Relaxed structures: P-3m1 CaZn2P2(0001) on Fm-3m KI(100)

9 cells of CaZn2P2(0001) on 5 of KI(100), with [1-100] along [001]; the film is strained by +1.1% and −2.7% in the plane and +0.6% along its normal. The learned potential PET-MAD placed the film on the substrate, for up to three pairs of terminations. DFT then relaxed up to 6 Å on each side of the interface, with the rest of the substrate held and the rest of the film rigid, and the same atoms of each slab alone.

The interface (36 Ca, 30 I, 30 K, 72 P and 72 Zn atoms), relaxed in r2SCAN+rVV10:
240
Lattice="4.9589 4.9589 0 -14.8766 9.9177 0 0 0 60.48" pbc="T T F"
I 0.001 0.001 7.443
I -4.957 4.96 7.443
I 0.001 4.96 7.443
I -9.916 9.918 7.443
I -4.957 9.918 7.443
K -2.477 2.482 7.477
K 2.482 2.482 7.477
K -7.436 7.441 7.477
K -2.477 7.441 7.477
K -7.436 12.399 7.477
K 0.012 0.009 10.949
K -4.947 4.968 10.949
K 0.012 4.968 10.949
K -9.906 9.927 10.949
K -4.947 9.927 10.949
I -2.483 2.48 10.965
I 2.476 2.48 10.965
I -7.442 7.439 10.965
I -2.483 7.439 10.965
I -7.442 12.398 10.965
I 0 0 14.462
K -2.479 2.479 14.462
K 2.479 2.479 14.462
I -4.959 4.959 14.462
I 0 4.959 14.462
K -7.438 7.438 14.462
K -2.479 7.438 14.462
I -9.918 9.918 14.462
I -4.959 9.918 14.462
K -7.438 12.397 14.462
K 0 0 17.969
I -2.479 2.479 17.969
I 2.479 2.479 17.969
K -4.959 4.959 17.969
K 0 4.959 17.969
I -7.438 7.438 17.969
I -2.479 7.438 17.969
K -9.918 9.918 17.969
K -4.959 9.918 17.969
I -7.438 12.397 17.969
K -2.47 2.469 21.44
K -7.435 7.444 21.439
K -2.442 7.47 21.435
K 2.476 2.494 21.461
I -4.919 4.99 21.457
I 0.001 4.957 21.464
I -14.855 9.908 21.491
I -9.92 9.933 21.49
I -4.949 9.917 21.465
K -7.415 12.386 21.461
I -2.377 7.543 24.839
I -2.445 2.449 24.902
I 2.426 2.58 24.93
I -7.453 7.466 24.9
I -7.33 12.344 24.926
K -0.011 5.002 25.006
K -4.854 5.056 24.964
K -14.845 9.94 25.023
K -9.884 9.942 25.019
K -4.907 9.911 25.01
Zn -2.298 2.099 27.791
Zn -7.776 7.579 27.789
Zn 1.615 3.132 27.859
Zn -6.744 11.489 27.872
Zn -1.239 5.942 28.092
Zn -3.929 8.634 28.08
Zn -5.091 4.781 28.226
Zn -10.607 10.318 28.212
Zn -9.471 14.143 28.209
P -0.625 3.718 28.33
P -6.154 9.249 28.329
P 3.197 4.826 28.379
P -7.293 5.352 28.441
P 0.436 7.538 28.446
P -10.007 8.11 28.382
P -3.456 6.418 28.518
P -12.815 10.837 28.509
P -8.957 11.935 28.513
Ca -0.132 1.537 30.304
Ca -2.84 4.214 30.331
Ca 1.02 5.349 30.288
Ca -5.658 7.034 30.33
Ca -8.336 9.74 30.306
Ca -4.522 10.892 30.288
Ca -1.776 8.099 30.374
Ca -12.222 8.625 30.362
Ca -11.167 12.529 30.36
P -2.325 2.035 32.113
P 1.525 3.145 32.115
P -5.077 4.796 32.112
P -1.217 5.889 32.111
P -7.839 7.549 32.113
P -3.985 8.657 32.111
P -10.584 10.301 32.112
P -6.728 11.398 32.115
P -9.49 14.166 32.112
Zn -0.688 3.676 32.825
Zn 3.169 4.778 32.825
Zn -7.3 5.329 32.825
Zn -3.443 6.431 32.825
Zn 0.414 7.533 32.825
Zn -10.055 8.084 32.825
Zn -6.198 9.186 32.825
Zn -12.81 10.839 32.825
Zn -8.953 11.941 32.825
Zn -2.307 2.052 34.629
Zn 1.55 3.154 34.629
Zn -5.062 4.807 34.629
Zn -1.205 5.909 34.629
Zn -7.816 7.562 34.629
Zn -3.96 8.664 34.629
Zn -10.571 10.317 34.629
Zn -6.715 11.419 34.629
Zn -9.469 14.174 34.629
P -0.67 3.691 35.347
P 3.187 4.793 35.347
P -7.281 5.344 35.347
P -3.424 6.446 35.347
P 0.432 7.548 35.347
P -10.036 8.099 35.347
P -6.179 9.201 35.347
P -12.791 10.854 35.347
P -8.934 11.956 35.347
Ca -0.12 1.486 37.142
Ca -2.875 4.241 37.142
Ca 0.982 5.343 37.142
Ca -5.63 6.996 37.142
Ca -1.773 8.098 37.142
Ca -12.242 8.649 37.142
Ca -8.385 9.751 37.142
Ca -4.528 10.853 37.142
Ca -11.14 12.506 37.142
P -2.325 2.039 38.941
P 1.532 3.141 38.941
P -5.08 4.794 38.941
P -1.223 5.896 38.941
P -7.834 7.549 38.941
P -3.978 8.651 38.941
P -10.589 10.304 38.941
P -6.732 11.406 38.941
P -9.487 14.161 38.941
Zn -0.688 3.676 39.656
Zn 3.169 4.778 39.656
Zn -7.3 5.329 39.656
Zn -3.443 6.431 39.656
Zn 0.414 7.533 39.656
Zn -10.055 8.084 39.656
Zn -6.198 9.186 39.656
Zn -12.81 10.839 39.656
Zn -8.953 11.941 39.656
Zn -2.307 2.052 41.46
Zn 1.55 3.154 41.46
Zn -5.062 4.807 41.46
Zn -1.205 5.909 41.46
Zn -7.816 7.562 41.46
Zn -3.96 8.664 41.46
Zn -10.571 10.317 41.46
Zn -6.715 11.419 41.46
Zn -9.469 14.174 41.46
P -0.67 3.691 42.178
P 3.187 4.793 42.178
P -7.281 5.344 42.178
P -3.424 6.446 42.178
P 0.432 7.548 42.178
P -10.036 8.099 42.178
P -6.179 9.201 42.178
P -12.791 10.854 42.178
P -8.934 11.956 42.178
Ca -0.12 1.486 43.973
Ca -2.875 4.241 43.973
Ca 0.982 5.343 43.973
Ca -5.63 6.996 43.973
Ca -1.773 8.098 43.973
Ca -12.242 8.649 43.973
Ca -8.385 9.751 43.973
Ca -4.528 10.853 43.973
Ca -11.14 12.506 43.973
P -2.325 2.039 45.772
P 1.532 3.141 45.772
P -5.08 4.794 45.772
P -1.223 5.896 45.772
P -7.834 7.549 45.772
P -3.978 8.651 45.772
P -10.589 10.304 45.772
P -6.732 11.406 45.772
P -9.487 14.161 45.772
Zn -0.688 3.676 46.487
Zn 3.169 4.778 46.487
Zn -7.3 5.329 46.487
Zn -3.443 6.431 46.487
Zn 0.414 7.533 46.487
Zn -10.055 8.084 46.487
Zn -6.198 9.186 46.487
Zn -12.81 10.839 46.487
Zn -8.953 11.941 46.487
Zn -2.307 2.052 48.291
Zn 1.55 3.154 48.291
Zn -5.062 4.807 48.291
Zn -1.205 5.909 48.291
Zn -7.816 7.562 48.291
Zn -3.96 8.664 48.291
Zn -10.571 10.317 48.291
Zn -6.715 11.419 48.291
Zn -9.469 14.174 48.291
P -0.673 3.687 48.999
P 3.184 4.788 48.999
P -7.285 5.339 48.999
P -3.428 6.441 48.999
P 0.429 7.543 48.999
P -10.04 8.095 48.999
P -6.183 9.196 48.999
P -12.795 10.849 48.999
P -8.938 11.951 48.999
Ca -0.134 1.473 50.777
Ca -2.889 4.228 50.777
Ca 0.968 5.33 50.777
Ca -5.643 6.982 50.777
Ca -1.787 8.084 50.777
Ca -12.255 8.635 50.777
Ca -8.398 9.737 50.777
Ca -4.542 10.839 50.777
Ca -11.153 12.492 50.777
P -2.326 2.036 52.698
P 1.53 3.138 52.698
P -5.081 4.791 52.698
P -1.224 5.893 52.698
P -7.836 7.546 52.698
P -3.979 8.648 52.698
P -10.591 10.301 52.698
P -6.734 11.403 52.698
P -9.489 14.158 52.698
Zn -0.692 3.67 53.064
Zn 3.164 4.772 53.064
Zn -7.304 5.323 53.064
Zn -3.447 6.425 53.064
Zn 0.41 7.527 53.064
Zn -10.059 8.078 53.064
Zn -6.202 9.18 53.064
Zn -12.814 10.833 53.064
Zn -8.957 11.934 53.064

The strained slab of P-3m1 CaZn2P2(0001) alone (36 Ca, 72 P and 72 Zn atoms), relaxed in r2SCAN+rVV10:
180
Lattice="4.9589 4.9589 0 -14.8766 9.9177 0 0 0 38.4" pbc="T T F"
Zn -2.312 2.051 6.694
Zn 1.545 3.153 6.694
Zn -5.067 4.806 6.694
Zn -1.21 5.908 6.694
Zn -7.822 7.561 6.694
Zn -3.965 8.663 6.694
Zn -10.577 10.316 6.694
Zn -6.72 11.418 6.694
Zn -9.475 14.173 6.694
P -0.674 3.689 7.057
P 3.183 4.79 7.057
P -7.286 5.341 7.057
P -3.429 6.443 7.057
P 0.428 7.545 7.057
P -10.041 8.096 7.057
P -6.184 9.198 7.057
P -12.796 10.851 7.057
P -8.939 11.953 7.057
Ca -0.114 1.494 8.966
Ca -2.869 4.249 8.967
Ca 0.989 5.351 8.967
Ca -5.623 7.004 8.967
Ca -1.767 8.106 8.967
Ca -12.235 8.657 8.967
Ca -8.378 9.759 8.967
Ca -4.521 10.861 8.967
Ca -11.133 12.514 8.967
P -2.327 2.036 10.758
P 1.53 3.138 10.758
P -5.082 4.791 10.758
P -1.225 5.893 10.758
P -7.837 7.546 10.758
P -3.98 8.647 10.758
P -10.591 10.3 10.758
P -6.735 11.402 10.758
P -9.49 14.157 10.758
Zn -0.69 3.672 11.468
Zn 3.167 4.774 11.468
Zn -7.302 5.325 11.468
Zn -3.445 6.427 11.468
Zn 0.412 7.529 11.468
Zn -10.057 8.08 11.468
Zn -6.2 9.182 11.468
Zn -12.812 10.835 11.468
Zn -8.955 11.937 11.468
Zn -2.309 2.049 13.272
Zn 1.548 3.151 13.272
Zn -5.064 4.804 13.272
Zn -1.207 5.906 13.272
Zn -7.819 7.559 13.272
Zn -3.962 8.661 13.272
Zn -10.574 10.314 13.272
Zn -6.717 11.416 13.272
Zn -9.472 14.171 13.272
P -0.672 3.688 13.989
P 3.185 4.79 13.989
P -7.284 5.341 13.989
P -3.427 6.442 13.989
P 0.43 7.544 13.989
P -10.039 8.095 13.989
P -6.182 9.197 13.989
P -12.793 10.85 13.989
P -8.937 11.952 13.989
Ca -0.122 1.483 15.785
Ca -2.877 4.238 15.785
Ca 0.98 5.34 15.785
Ca -5.632 6.993 15.785
Ca -1.775 8.095 15.785
Ca -12.244 8.646 15.785
Ca -8.387 9.748 15.785
Ca -4.53 10.85 15.785
Ca -11.142 12.503 15.785
P -2.327 2.036 17.584
P 1.53 3.138 17.584
P -5.082 4.791 17.584
P -1.225 5.893 17.584
P -7.837 7.546 17.584
P -3.98 8.648 17.584
P -10.592 10.301 17.584
P -6.735 11.403 17.584
P -9.49 14.158 17.584
Zn -0.69 3.672 18.299
Zn 3.167 4.774 18.299
Zn -7.302 5.325 18.299
Zn -3.445 6.427 18.299
Zn 0.412 7.529 18.299
Zn -10.057 8.08 18.299
Zn -6.2 9.182 18.299
Zn -12.812 10.835 18.299
Zn -8.955 11.937 18.299
Zn -2.309 2.049 20.103
Zn 1.548 3.151 20.103
Zn -5.064 4.804 20.103
Zn -1.207 5.906 20.103
Zn -7.819 7.559 20.103
Zn -3.962 8.661 20.103
Zn -10.574 10.314 20.103
Zn -6.717 11.416 20.103
Zn -9.472 14.171 20.103
P -0.672 3.688 20.82
P 3.185 4.79 20.82
P -7.284 5.341 20.82
P -3.427 6.442 20.82
P 0.43 7.544 20.82
P -10.039 8.095 20.82
P -6.182 9.197 20.82
P -12.793 10.85 20.82
P -8.937 11.952 20.82
Ca -0.122 1.483 22.616
Ca -2.877 4.238 22.616
Ca 0.98 5.34 22.616
Ca -5.632 6.993 22.616
Ca -1.775 8.095 22.616
Ca -12.244 8.646 22.616
Ca -8.387 9.748 22.616
Ca -4.53 10.85 22.616
Ca -11.142 12.503 22.616
P -2.327 2.036 24.415
P 1.53 3.138 24.415
P -5.082 4.791 24.415
P -1.225 5.893 24.415
P -7.837 7.546 24.415
P -3.98 8.648 24.415
P -10.592 10.301 24.415
P -6.735 11.403 24.415
P -9.49 14.158 24.415
Zn -0.69 3.672 25.129
Zn 3.167 4.774 25.129
Zn -7.302 5.325 25.129
Zn -3.445 6.427 25.129
Zn 0.412 7.529 25.129
Zn -10.057 8.08 25.129
Zn -6.2 9.182 25.129
Zn -12.812 10.835 25.129
Zn -8.955 11.937 25.129
Zn -2.309 2.049 26.933
Zn 1.548 3.151 26.933
Zn -5.064 4.804 26.933
Zn -1.207 5.906 26.933
Zn -7.819 7.559 26.933
Zn -3.962 8.661 26.933
Zn -10.574 10.314 26.933
Zn -6.717 11.416 26.933
Zn -9.472 14.171 26.933
P -0.676 3.683 27.641
P 3.181 4.785 27.641
P -7.287 5.336 27.641
P -3.431 6.438 27.641
P 0.426 7.54 27.641
P -10.042 8.091 27.641
P -6.186 9.193 27.641
P -12.797 10.846 27.641
P -8.94 11.948 27.641
Ca -0.136 1.469 29.419
Ca -2.891 4.224 29.419
Ca 0.966 5.326 29.419
Ca -5.646 6.979 29.419
Ca -1.789 8.081 29.419
Ca -12.258 8.632 29.419
Ca -8.401 9.734 29.419
Ca -4.544 10.836 29.419
Ca -11.156 12.489 29.419
P -2.329 2.033 31.341
P 1.528 3.134 31.341
P -5.084 4.787 31.341
P -1.227 5.889 31.341
P -7.839 7.542 31.341
P -3.982 8.644 31.341
P -10.594 10.297 31.341
P -6.737 11.399 31.341
P -9.492 14.154 31.341
Zn -0.695 3.666 31.706
Zn 3.162 4.768 31.706
Zn -7.307 5.319 31.706
Zn -3.45 6.421 31.706
Zn 0.407 7.523 31.706
Zn -10.061 8.074 31.706
Zn -6.205 9.176 31.706
Zn -12.816 10.829 31.706
Zn -8.96 11.931 31.706
